Relaxed structures: P6222 TaGe2(10-11) on P2/c YTaO4(001)

2 cells of TaGe2(10-11) on 3 of YTaO4(001), with [1-210] along [100]; the film is strained by +3.2% and +2.1% in the plane and −1.1% along its normal. The learned potential PET-MAD placed the film on the substrate, for up to three pairs of terminations. DFT then relaxed up to 6 Å on each side of the interface, with the rest of the substrate held and the rest of the film rigid, and the same atoms of each slab alone.

The interface (48 Ge, 84 O, 45 Ta and 21 Y atoms), relaxed in r2SCAN+rVV10:
198
Lattice="5.1082 0 0 0 16.295 0 0 0 46.08" pbc="T T F"
O 0.202 2.719 6.806
O 0.202 8.15 6.806
O 0.202 13.582 6.806
O 3.307 0.319 6.977
O 3.307 5.75 6.977
O 3.307 11.182 6.977
Ta 4.409 1.507 7.853
Y 1.83 4.14 7.895
Ta 4.409 6.939 7.853
Y 1.83 9.572 7.895
Ta 4.409 12.371 7.853
Y 1.83 15.003 7.895
O 0.621 0.374 8.604
O 0.621 5.806 8.604
O 0.621 11.238 8.604
O 3.093 2.471 8.945
O 3.093 7.902 8.945
O 3.093 13.334 8.945
O 0.446 2.992 9.415
O 0.446 8.424 9.415
O 0.446 13.855 9.415
O 3.041 5.033 9.67
O 3.041 10.465 9.67
O 3.041 15.897 9.67
Y 1.645 1.291 10.496
Ta 4.214 3.819 10.507
Y 1.645 6.723 10.496
Ta 4.214 9.251 10.507
Y 1.645 12.155 10.496
Ta 4.214 14.683 10.507
O 0.248 5.043 11.314
O 0.248 10.475 11.314
O 0.248 15.907 11.314
O 2.868 3.033 11.721
O 2.868 8.465 11.721
O 2.868 13.896 11.721
O 0.135 2.419 11.932
O 0.135 7.851 11.932
O 0.135 13.283 11.932
O 2.726 0.444 12.348
O 2.726 5.876 12.348
O 2.726 11.307 12.348
Ta 3.907 1.658 13.141
Y 1.353 4.16 13.141
Ta 3.907 7.089 13.141
Y 1.353 9.592 13.141
Ta 3.907 12.521 13.141
Y 1.353 15.024 13.141
O 5.089 0.444 13.933
O 5.089 5.876 13.933
O 5.089 11.307 13.933
O 2.576 2.378 14.416
O 2.576 7.81 14.416
O 2.576 13.242 14.416
O 4.938 3.053 14.495
O 4.938 8.485 14.495
O 4.938 13.917 14.495
O 2.425 4.988 14.977
O 2.425 10.419 14.977
O 2.425 15.851 14.977
Y 1.053 1.271 15.77
Ta 3.607 3.774 15.77
Y 1.053 6.703 15.77
Ta 3.607 9.206 15.77
Y 1.053 12.135 15.77
Ta 3.607 14.637 15.77
O 4.788 4.988 16.563
O 4.788 10.419 16.563
O 4.788 15.851 16.563
O 2.275 3.053 17.045
O 2.275 8.485 17.045
O 2.275 13.917 17.045
O 4.637 2.378 17.124
O 4.637 7.81 17.124
O 4.637 13.242 17.124
O 2.124 0.444 17.606
O 2.124 5.876 17.606
O 2.124 11.307 17.606
Ta 3.306 1.658 18.399
Y 0.752 4.16 18.399
Ta 3.306 7.089 18.399
Y 0.752 9.592 18.399
Ta 3.306 12.521 18.399
Y 0.752 15.024 18.399
O 4.488 0.444 19.192
O 4.488 5.876 19.192
O 4.488 11.307 19.192
O 1.987 7.817 19.645
O 1.969 2.383 19.654
O 1.944 13.239 19.665
O 4.335 3.062 19.769
O 4.362 8.474 19.787
O 4.291 13.915 19.755
O 1.799 4.999 20.247
O 1.887 10.422 20.178
O 1.779 15.82 20.288
Ta 2.994 3.778 21.01
Y 0.478 6.723 21.024
Ta 3.06 9.266 21.023
Y 0.45 12.144 21.037
Y 0.433 1.246 21.055
Ta 2.924 14.555 21.073
O 4.105 5.076 21.826
O 4.283 10.409 21.837
O 4.113 15.823 21.807
O 1.622 3.01 22.191
O 1.77 8.367 22.205
O 3.995 2.453 22.413
O 3.989 13.154 22.36
O 1.586 13.863 22.357
O 4.198 7.914 22.509
O 1.664 11.187 22.698
O 1.422 0.449 22.979
O 1.533 5.83 22.98
Y 0.163 4.124 23.531
Ta 2.816 7.059 23.588
Y 0.395 9.632 23.633
Y 5.095 15.085 23.621
Ta 2.645 1.711 23.698
Ta 2.751 12.371 23.761
O 3.872 0.556 24.407
O 4.146 6.008 24.484
O 3.887 11.083 24.512
O 3.336 14.086 24.651
O 1.189 2.558 24.784
O 2.026 8.13 24.849
Ge 3.642 3.43 25.793
Ge 1.129 11.731 25.757
Ta 4.718 5.901 26.436
Ge 4.585 8.536 26.356
Ta 2.404 13.989 26.4
Ge 2.069 0.232 26.499
Ta 3.582 10.992 26.789
Ta 1.026 2.725 26.885
Ge 2.187 5.111 27.122
Ge 4.92 13.265 27.276
Ta 2.195 7.776 27.465
Ta 4.765 15.907 27.62
Ge 3.584 1.971 27.853
Ge 1.012 10.086 27.896
Ge 4.773 4.281 28.656
Ge 2.276 12.403 28.677
Ge 4.76 7.025 28.758
Ge 2.264 15.133 28.8
Ge 3.518 9.301 29.244
Ge 0.975 1.14 29.322
Ta 2.221 3.471 29.738
Ge 2.268 6.195 29.757
Ta 4.841 11.609 29.751
Ge 4.863 14.314 29.825
Ta 3.573 0.355 30.514
Ta 1.006 8.531 30.468
Ge 4.803 2.701 31.033
Ge 2.268 10.837 31.037
Ta 4.806 5.413 31.074
Ta 2.26 13.553 31.101
Ge 3.531 7.741 31.624
Ge 0.977 15.888 31.624
Ge 2.212 1.921 32.209
Ge 4.766 10.068 32.209
Ge 2.212 4.607 32.251
Ge 4.766 12.754 32.251
Ge 0.982 6.937 32.835
Ge 3.536 15.084 32.835
Ta 4.788 1.122 33.407
Ge 4.822 3.844 33.418
Ta 2.234 9.269 33.407
Ge 2.268 11.992 33.418
Ta 3.523 6.165 34.017
Ta 0.969 14.313 34.017
Ge 2.256 0.351 34.605
Ta 2.226 3.055 34.603
Ge 4.81 8.499 34.605
Ta 4.78 11.203 34.603
Ge 0.995 5.323 35.223
Ge 3.549 13.47 35.223
Ge 4.738 2.241 35.824
Ge 2.199 7.649 35.8
Ge 2.184 10.388 35.824
Ge 4.753 15.797 35.8
Ge 3.474 4.558 36.519
Ge 0.919 12.706 36.519
Ta 4.766 6.896 36.824
Ta 2.211 15.044 36.824
Ge 2.216 1.439 37.044
Ge 4.77 9.587 37.044
Ta 1 3.785 37.556
Ta 3.554 11.933 37.556
Ta 4.789 0.655 38.12
Ta 2.235 8.803 38.12
Ge 2.213 6.138 38.426
Ge 4.767 14.286 38.426
Ge 3.498 2.931 38.806
Ge 0.943 11.079 38.806
Ge 4.783 5.498 39.2
Ge 2.229 13.646 39.2
Ge 2.251 0.034 39.295
Ge 4.805 8.182 39.295

The strained slab of P6222 TaGe2(10-11) alone (48 Ge and 24 Ta atoms), relaxed in r2SCAN+rVV10:
72
Lattice="5.1082 0 0 0 16.295 0 0 0 26.88" pbc="T T F"
Ge 3.875 3.402 6.541
Ge 1.321 11.55 6.541
Ge 2.106 0.199 7.164
Ge 4.66 8.346 7.164
Ta 4.936 5.745 7.398
Ta 2.383 13.892 7.398
Ta 1.129 2.656 7.954
Ge 2.397 4.982 7.98
Ta 3.683 10.803 7.954
Ge 4.952 13.13 7.98
Ta 2.305 7.603 8.484
Ta 4.86 15.751 8.484
Ge 3.678 1.84 8.683
Ge 1.124 9.987 8.683
Ge 4.819 4.151 9.608
Ge 2.265 12.299 9.608
Ge 4.876 6.871 9.682
Ge 2.322 15.019 9.682
Ge 1.055 0.991 10.203
Ge 3.609 9.139 10.203
Ta 2.308 3.312 10.654
Ge 2.371 6.021 10.694
Ta 4.863 11.459 10.654
Ge 4.925 14.168 10.694
Ta 3.659 0.221 11.409
Ta 1.105 8.368 11.409
Ge 4.895 2.551 11.948
Ge 2.341 10.698 11.948
Ta 4.889 5.274 12.02
Ta 2.335 13.422 12.02
Ge 3.615 7.6 12.542
Ge 1.061 15.748 12.542
Ge 2.296 1.78 13.127
Ge 4.85 9.928 13.127
Ge 2.296 4.466 13.169
Ge 4.85 12.614 13.169
Ge 1.066 6.796 13.753
Ge 3.62 14.944 13.753
Ta 4.872 0.981 14.325
Ge 4.906 3.704 14.336
Ta 2.318 9.129 14.325
Ge 2.352 11.851 14.336
Ta 3.607 6.025 14.935
Ta 1.053 14.172 14.935
Ge 2.34 0.211 15.523
Ta 2.31 2.915 15.522
Ge 4.894 8.358 15.523
Ta 4.864 11.062 15.522
Ge 1.079 5.182 16.142
Ge 3.633 13.33 16.142
Ge 4.822 2.1 16.742
Ge 2.283 7.508 16.718
Ge 2.268 10.248 16.742
Ge 4.838 15.656 16.718
Ge 3.558 4.418 17.437
Ge 1.004 12.565 17.437
Ta 4.85 6.756 17.742
Ta 2.296 14.903 17.742
Ge 2.3 1.299 17.962
Ge 4.854 9.446 17.962
Ta 1.084 3.645 18.474
Ta 3.638 11.792 18.474
Ta 4.873 0.515 19.038
Ta 2.319 8.662 19.038
Ge 2.297 5.998 19.344
Ge 4.851 14.145 19.344
Ge 3.582 2.791 19.724
Ge 1.028 10.938 19.724
Ge 4.868 5.358 20.118
Ge 2.313 13.505 20.118
Ge 4.889 8.041 20.213
Ge 2.335 16.189 20.213

The interface (48 Ge, 84 O, 45 Ta and 21 Y atoms), relaxed in r2SCAN+rVV10:
198
Lattice="5.1082 0 0 0 16.295 0 0 0 46.08" pbc="T T F"
O 0.202 2.719 6.613
O 0.202 8.15 6.613
O 0.202 13.582 6.613
O 3.307 0.319 6.784
O 3.307 5.75 6.784
O 3.307 11.182 6.784
Ta 4.409 1.507 7.66
Y 1.83 4.14 7.703
Ta 4.409 6.939 7.66
Y 1.83 9.572 7.703
Ta 4.409 12.371 7.66
Y 1.83 15.003 7.703
O 0.621 0.374 8.412
O 0.621 5.806 8.412
O 0.621 11.238 8.412
O 3.093 2.471 8.752
O 3.093 7.902 8.752
O 3.093 13.334 8.752
O 0.446 2.992 9.223
O 0.446 8.424 9.223
O 0.446 13.855 9.223
O 3.041 5.033 9.477
O 3.041 10.465 9.477
O 3.041 15.897 9.477
Y 1.645 1.291 10.303
Ta 4.214 3.819 10.314
Y 1.645 6.723 10.303
Ta 4.214 9.251 10.314
Y 1.645 12.155 10.303
Ta 4.214 14.683 10.314
O 0.248 5.043 11.121
O 0.248 10.475 11.121
O 0.248 15.907 11.121
O 2.868 3.033 11.528
O 2.868 8.465 11.528
O 2.868 13.896 11.528
O 0.135 2.419 11.739
O 0.135 7.851 11.739
O 0.135 13.283 11.739
O 2.726 0.444 12.156
O 2.726 5.876 12.156
O 2.726 11.307 12.156
Ta 3.907 1.658 12.948
Y 1.353 4.16 12.948
Ta 3.907 7.089 12.948
Y 1.353 9.592 12.948
Ta 3.907 12.521 12.948
Y 1.353 15.024 12.948
O 5.089 0.444 13.741
O 5.089 5.876 13.741
O 5.089 11.307 13.741
O 2.576 2.378 14.223
O 2.576 7.81 14.223
O 2.576 13.242 14.223
O 4.938 3.053 14.302
O 4.938 8.485 14.302
O 4.938 13.917 14.302
O 2.425 4.988 14.785
O 2.425 10.419 14.785
O 2.425 15.851 14.785
Y 1.053 1.271 15.577
Ta 3.607 3.774 15.577
Y 1.053 6.703 15.577
Ta 3.607 9.206 15.577
Y 1.053 12.135 15.577
Ta 3.607 14.637 15.577
O 4.788 4.988 16.37
O 4.788 10.419 16.37
O 4.788 15.851 16.37
O 4.637 2.378 16.932
O 2.275 3.053 16.852
O 4.637 7.81 16.932
O 2.275 8.485 16.852
O 4.637 13.242 16.932
O 2.275 13.917 16.852
O 2.124 0.444 17.414
O 2.124 5.876 17.414
O 2.124 11.307 17.414
Ta 3.306 1.658 18.207
Y 0.752 4.16 18.207
Ta 3.306 7.089 18.207
Y 0.752 9.592 18.207
Ta 3.306 12.521 18.207
Y 0.752 15.024 18.207
O 4.488 0.444 18.999
O 4.488 5.876 18.999
O 4.488 11.307 18.999
O 1.979 2.42 19.447
O 1.953 13.279 19.408
O 1.992 7.837 19.462
O 4.358 3.038 19.585
O 4.365 8.486 19.641
O 4.329 13.888 19.606
O 1.87 15.937 19.976
O 1.835 5.016 20.054
O 1.861 10.444 20.056
Y 0.452 1.273 20.83
Ta 3.02 3.792 20.814
Ta 2.955 14.68 20.807
Y 0.479 6.738 20.851
Ta 3.035 9.26 20.871
Y 0.47 12.18 20.858
O 4.201 5.024 21.59
O 4.171 15.866 21.64
O 4.184 10.471 21.734
O 1.591 13.934 21.867
O 1.691 2.998 22.011
O 1.732 8.43 22.063
O 4.071 2.445 22.275
O 4.126 7.867 22.384
O 4.067 13.243 22.396
O 1.556 0.42 22.668
O 1.497 5.882 22.739
O 1.553 11.27 22.689
Y 0.27 4.132 23.313
Y 0.179 15.062 23.437
Ta 2.728 1.615 23.497
Ta 2.759 7.063 23.537
Y 0.295 9.547 23.524
Ta 2.867 12.293 23.577
O 3.739 5.594 24.242
O 3.938 0.509 24.285
O 1.666 13.649 24.324
O 3.708 10.781 24.461
O 1.407 2.489 24.666
O 1.574 7.999 24.678
Ge 3.567 4.112 25.51
Ge 1.023 12.352 25.575
Ge 3.99 8.311 25.939
Ge 3.921 13.444 25.943
Ge 1.517 16.192 26.089
Ge 0.772 5.224 26.405
Ta 0.388 2.506 26.489
Ta 2.905 10.844 26.472
Ta 1.566 7.722 27.012
Ta 4.12 15.82 27.224
Ge 0.326 9.986 27.412
Ge 2.802 1.784 27.535
Ta 2.838 4.463 27.889
Ge 4.125 6.796 28.003
Ta 0.286 12.608 28.004
Ge 1.537 14.923 28.238
Ge 2.883 9.172 28.846
Ge 0.376 1.018 28.895
Ge 0.286 3.725 28.911
Ge 2.86 11.883 28.899
Ge 1.548 6.047 29.517
Ge 4.059 14.209 29.528
Ta 2.847 0.218 30.045
Ta 0.267 8.314 29.995
Ge 2.816 2.891 30.076
Ge 0.262 10.995 30.088
Ta 4.093 5.232 30.73
Ta 1.53 13.378 30.719
Ta 0.282 2.13 31.297
Ge 2.807 7.553 31.287
Ta 2.836 10.278 31.297
Ge 0.253 15.7 31.287
Ge 1.542 4.455 31.872
Ge 4.096 12.603 31.872
Ge 2.861 1.322 32.5
Ge 0.307 6.783 32.457
Ge 0.307 9.469 32.5
Ge 2.861 14.93 32.457
Ge 4.091 3.652 33.084
Ge 1.537 11.799 33.084
Ge 0.251 0.559 33.667
Ta 2.84 5.984 33.655
Ge 2.805 8.707 33.667
Ta 0.285 14.132 33.655
Ta 1.544 2.859 34.253
Ta 4.098 11.007 34.253
Ge 0.247 5.187 34.844
Ge 2.801 13.335 34.844
Ta 0.281 7.943 34.882
Ta 2.835 16.09 34.882
Ge 4.097 2.08 35.452
Ge 1.543 10.227 35.452
Ge 2.842 4.399 36.014
Ge 2.894 7.107 36.047
Ge 0.288 12.547 36.014
Ge 0.34 15.254 36.047
Ge 1.574 1.326 36.846
Ge 4.128 9.473 36.846
Ta 0.309 3.642 37.152
Ge 0.261 6.359 37.191
Ta 2.863 11.79 37.152
Ge 2.815 14.506 37.191
Ta 4.08 0.455 37.758
Ta 1.526 8.603 37.758
Ta 2.828 5.515 38.348
Ta 0.274 13.662 38.348
Ge 3.105 2.85 38.483
Ge 0.551 10.997 38.483
Ge 4.142 7.846 39.013
Ge 1.588 15.993 39.013
Ge 0.304 5.242 39.461
Ge 2.858 13.39 39.461

The strained slab of P6222 TaGe2(10-11) alone (48 Ge and 24 Ta atoms), relaxed in r2SCAN+rVV10:
72
Lattice="5.1082 0 0 0 16.295 0 0 0 28" pbc="T T F"
Ge 2.985 2.886 6.967
Ge 0.433 11.033 6.966
Ge 1.774 0.306 7.42
Ge 4.329 8.455 7.42
Ge 0.879 5.293 7.943
Ge 3.433 13.441 7.943
Ta 0.435 2.697 8.096
Ta 2.99 10.844 8.096
Ta 1.758 7.683 8.751
Ta 4.312 15.831 8.751
Ge 3.046 1.801 9.245
Ge 0.492 9.948 9.245
Ta 3.158 4.534 9.343
Ta 0.604 12.682 9.343
Ge 4.356 6.851 9.617
Ge 1.802 14.998 9.617
Ge 0.614 1.07 10.399
Ge 0.591 3.788 10.447
Ge 3.168 9.217 10.399
Ge 3.144 11.935 10.447
Ge 1.814 6.074 11.043
Ge 4.368 14.222 11.043
Ta 3.087 0.22 11.564
Ge 3.087 2.97 11.627
Ta 0.533 8.368 11.564
Ge 0.533 11.117 11.627
Ta 4.35 5.31 12.215
Ta 1.796 13.458 12.215
Ta 0.545 2.201 12.821
Ge 3.071 7.624 12.811
Ta 3.099 10.349 12.821
Ge 0.516 15.772 12.811
Ge 1.805 4.527 13.396
Ge 4.36 12.674 13.396
Ge 3.125 1.393 14.023
Ge 0.571 6.854 13.981
Ge 0.571 9.54 14.023
Ge 3.125 15.002 13.981
Ge 4.355 3.723 14.608
Ge 1.801 11.87 14.608
Ge 0.515 0.63 15.191
Ta 3.103 6.055 15.179
Ge 3.069 8.778 15.191
Ta 0.549 14.203 15.179
Ta 1.807 2.93 15.777
Ta 4.361 11.078 15.777
Ge 0.511 5.258 16.367
Ta 0.544 8.014 16.406
Ge 3.065 13.406 16.367
Ta 3.098 16.162 16.406
Ge 4.36 2.151 16.976
Ge 1.806 10.299 16.976
Ge 3.105 4.471 17.538
Ge 0.551 12.618 17.538
Ge 3.158 7.178 17.571
Ge 0.604 15.326 17.571
Ge 1.838 1.397 18.37
Ge 4.392 9.545 18.37
Ta 0.572 3.713 18.676
Ge 0.525 6.43 18.714
Ta 3.126 11.861 18.676
Ge 3.079 14.578 18.714
Ta 4.344 0.527 19.281
Ta 1.79 8.674 19.281
Ta 3.091 5.586 19.872
Ta 0.537 13.734 19.872
Ge 3.368 2.921 20.007
Ge 0.814 11.069 20.007
Ge 4.405 7.917 20.536
Ge 1.851 16.064 20.536
Ge 0.567 5.314 20.984
Ge 3.121 13.461 20.984

The interface (48 Ge, 84 O, 45 Ta and 21 Y atoms), relaxed in r2SCAN+rVV10:
198
Lattice="5.1082 0 0 0 16.295 0 0 0 46.08" pbc="T T F"
O 0.202 2.719 6.637
O 0.202 8.15 6.637
O 0.202 13.582 6.637
O 3.307 0.319 6.808
O 3.307 5.75 6.808
O 3.307 11.182 6.808
Ta 4.409 1.507 7.684
Y 1.83 4.14 7.726
Ta 4.409 6.939 7.684
Y 1.83 9.572 7.726
Ta 4.409 12.371 7.684
Y 1.83 15.003 7.726
O 0.621 0.374 8.435
O 0.621 5.806 8.435
O 0.621 11.238 8.435
O 3.093 2.471 8.776
O 3.093 7.902 8.776
O 3.093 13.334 8.776
O 0.446 2.992 9.247
O 0.446 8.424 9.247
O 0.446 13.855 9.247
O 3.041 5.033 9.501
O 3.041 10.465 9.501
O 3.041 15.897 9.501
Y 1.645 1.291 10.327
Ta 4.214 3.819 10.338
Y 1.645 6.723 10.327
Ta 4.214 9.251 10.338
Y 1.645 12.155 10.327
Ta 4.214 14.683 10.338
O 0.248 5.043 11.145
O 0.248 10.475 11.145
O 0.248 15.907 11.145
O 2.868 3.033 11.552
O 2.868 8.465 11.552
O 2.868 13.896 11.552
O 0.135 2.419 11.763
O 0.135 7.851 11.763
O 0.135 13.283 11.763
O 2.726 0.444 12.179
O 2.726 5.876 12.179
O 2.726 11.307 12.179
Ta 3.907 1.658 12.972
Y 1.353 4.16 12.972
Ta 3.907 7.089 12.972
Y 1.353 9.592 12.972
Ta 3.907 12.521 12.972
Y 1.353 15.024 12.972
O 5.089 0.444 13.765
O 5.089 5.876 13.765
O 5.089 11.307 13.765
O 2.576 2.378 14.247
O 2.576 7.81 14.247
O 2.576 13.242 14.247
O 4.938 3.053 14.326
O 4.938 8.485 14.326
O 4.938 13.917 14.326
O 2.425 4.988 14.809
O 2.425 10.419 14.809
O 2.425 15.851 14.809
Y 1.053 1.271 15.601
Ta 3.607 3.774 15.601
Y 1.053 6.703 15.601
Ta 3.607 9.206 15.601
Y 1.053 12.135 15.601
Ta 3.607 14.637 15.601
O 4.788 4.988 16.394
O 4.788 10.419 16.394
O 4.788 15.851 16.394
O 2.275 3.053 16.876
O 2.275 8.485 16.876
O 2.275 13.917 16.876
O 4.637 2.378 16.955
O 4.637 7.81 16.955
O 4.637 13.242 16.955
O 2.124 0.444 17.438
O 2.124 5.876 17.438
O 2.124 11.307 17.438
Ta 3.306 1.658 18.23
Y 0.752 4.16 18.23
Ta 3.306 7.089 18.23
Y 0.752 9.592 18.23
Ta 3.306 12.521 18.23
Y 0.752 15.024 18.23
O 4.488 0.444 19.023
O 4.488 5.876 19.023
O 4.488 11.307 19.023
O 1.968 7.841 19.439
O 1.981 13.289 19.446
O 1.963 2.402 19.465
O 4.341 8.495 19.639
O 4.364 13.895 19.612
O 4.34 3.05 19.696
O 1.806 5.002 20.049
O 1.859 10.467 20.023
O 1.874 15.901 20.1
Y 0.43 6.727 20.833
Y 0.492 12.158 20.837
Y 0.476 1.277 20.933
Ta 2.952 3.798 20.886
Ta 2.997 9.258 20.86
Ta 3.054 14.677 20.857
O 3.964 5.149 21.75
O 4.276 15.833 21.673
O 4.077 10.534 21.781
O 1.669 8.401 21.921
O 1.665 2.967 22.046
O 1.752 13.813 21.984
O 4.139 7.892 22.34
O 4.21 13.275 22.342
O 4.082 2.456 22.45
O 1.35 5.788 22.677
O 1.517 11.191 22.667
O 1.503 0.434 22.904
Ta 2.819 6.792 23.286
Ta 2.925 12.24 23.373
Y 0.277 9.569 23.509
Y 0.401 14.941 23.498
Ta 2.784 1.652 23.646
Y 0.174 4.143 23.611
O 3.855 0.058 24.232
O 3.671 5.613 24.339
O 1.908 8.022 24.412
O 4.038 11.234 24.432
O 2.167 13.515 24.513
O 1.712 2.883 24.627
Ge 4.147 2.323 25.949
Ge 1.52 10.527 26.071
Ge 3.78 15.817 26.086
Ge 1.404 7.658 26.221
Ge 0.364 5.338 26.496
Ge 2.65 13.422 26.508
Ge 4.135 8.431 26.728
Ge 1.432 0.241 26.777
Ta 1.48 2.933 26.877
Ta 4.007 11.096 26.983
Ta 0.164 14.269 27.642
Ta 2.872 6.09 27.716
Ge 4.021 3.761 28.103
Ta 3.988 1.044 28.247
Ge 1.276 11.908 28.191
Ta 1.401 9.208 28.363
Ge 0.193 6.872 28.772
Ge 2.669 15.069 28.775
Ge 1.421 1.812 29.319
Ge 3.885 12.676 29.332
Ge 1.441 4.53 29.351
Ge 3.947 9.957 29.352
Ge 2.775 7.672 30.012
Ge 0.166 15.826 29.991
Ta 1.397 13.511 30.544
Ge 4.021 2.634 30.555
Ta 4.004 5.348 30.557
Ge 1.454 10.793 30.607
Ta 2.727 0.314 31.162
Ta 0.173 8.462 31.162
Ta 1.441 3.414 31.77
Ge 1.47 6.139 31.76
Ta 3.995 11.561 31.77
Ge 4.024 14.286 31.76
Ge 0.181 1.089 32.346
Ge 2.735 9.236 32.346
Ge 3.97 6.909 32.93
Ge 1.416 15.056 32.93
Ge 3.97 4.222 32.973
Ge 1.416 12.37 32.973
Ge 2.74 1.892 33.557
Ge 0.185 10.04 33.557
Ge 1.471 4.985 34.14
Ta 1.437 7.707 34.129
Ge 4.026 13.133 34.14
Ta 3.992 15.855 34.129
Ta 0.194 2.69 34.713
Ta 2.748 10.838 34.713
Ge 1.489 0.336 35.388
Ta 3.992 5.76 35.386
Ge 4.043 8.483 35.388
Ta 1.438 13.907 35.386
Ge 2.735 3.461 35.907
Ge 0.181 11.608 35.907
Ge 4.019 1.175 36.43
Ge 1.465 9.322 36.43
Ge 1.438 6.594 36.493
Ge 3.992 14.742 36.493
Ge 0.197 4.28 37.347
Ge 2.751 12.427 37.347
Ta 1.43 1.94 37.627
Ta 3.984 10.088 37.627
Ge 4.022 7.48 38.061
Ge 1.468 15.627 38.061
Ta 2.793 5.105 38.196
Ta 0.239 13.253 38.196
Ta 4.047 0.052 38.688
Ta 1.493 8.199 38.688
Ge 3.769 2.666 38.903
Ge 1.214 10.814 38.903
Ge 0.323 5.895 39.448
Ge 2.877 14.042 39.448

The strained slab of P6222 TaGe2(10-11) alone (48 Ge and 24 Ta atoms), relaxed in r2SCAN+rVV10:
72
Lattice="5.1082 0 0 0 16.295 0 0 0 26.88" pbc="T T F"
Ge 4.003 2.376 6.599
Ge 1.528 7.906 6.645
Ge 1.449 10.524 6.599
Ge 4.081 16.054 6.645
Ge 0.276 5.395 7.138
Ge 2.83 13.543 7.138
Ge 1.341 0.367 7.634
Ge 3.895 8.515 7.635
Ta 1.421 2.993 7.804
Ta 3.975 11.14 7.804
Ta 2.744 6.158 8.431
Ta 0.19 14.305 8.431
Ge 3.955 3.8 8.829
Ge 1.401 11.947 8.829
Ta 3.912 1.085 9.11
Ta 1.358 9.232 9.11
Ge 0.129 6.908 9.405
Ge 2.682 15.056 9.405
Ge 1.358 1.866 10.146
Ge 1.346 4.586 10.109
Ge 3.912 10.014 10.146
Ge 3.9 12.734 10.109
Ge 2.715 7.711 10.757
Ge 0.161 15.859 10.757
Ge 3.974 2.703 11.322
Ta 3.957 5.413 11.31
Ge 1.42 10.851 11.322
Ta 1.403 13.561 11.31
Ta 2.692 0.362 11.938
Ta 0.138 8.509 11.938
Ta 1.406 3.461 12.547
Ge 1.435 6.186 12.537
Ta 3.96 11.609 12.547
Ge 3.989 14.334 12.537
Ge 0.146 1.136 13.122
Ge 2.7 9.284 13.122
Ge 3.935 4.27 13.75
Ge 3.935 6.956 13.707
Ge 1.381 12.417 13.75
Ge 1.381 15.104 13.707
Ge 2.704 1.94 14.334
Ge 0.15 10.087 14.334
Ge 1.436 5.033 14.917
Ta 1.402 7.755 14.905
Ge 3.99 13.18 14.917
Ta 3.956 15.903 14.905
Ta 0.159 2.738 15.489
Ta 2.713 10.886 15.489
Ge 1.454 0.384 16.165
Ta 3.957 5.807 16.163
Ge 4.008 8.531 16.165
Ta 1.403 13.955 16.163
Ge 2.7 3.509 16.684
Ge 0.146 11.656 16.684
Ge 3.984 1.222 17.207
Ge 1.43 9.37 17.207
Ge 1.403 6.642 17.27
Ge 3.957 14.789 17.27
Ge 0.162 4.327 18.124
Ge 2.716 12.475 18.124
Ta 1.395 1.988 18.403
Ta 3.949 10.135 18.403
Ge 3.987 7.527 18.837
Ge 1.433 15.675 18.837
Ta 2.758 5.153 18.973
Ta 0.204 13.3 18.973
Ta 4.012 0.099 19.465
Ta 1.458 8.247 19.465
Ge 3.734 2.714 19.68
Ge 1.179 10.861 19.68
Ge 0.288 5.942 20.225
Ge 2.842 14.09 20.225
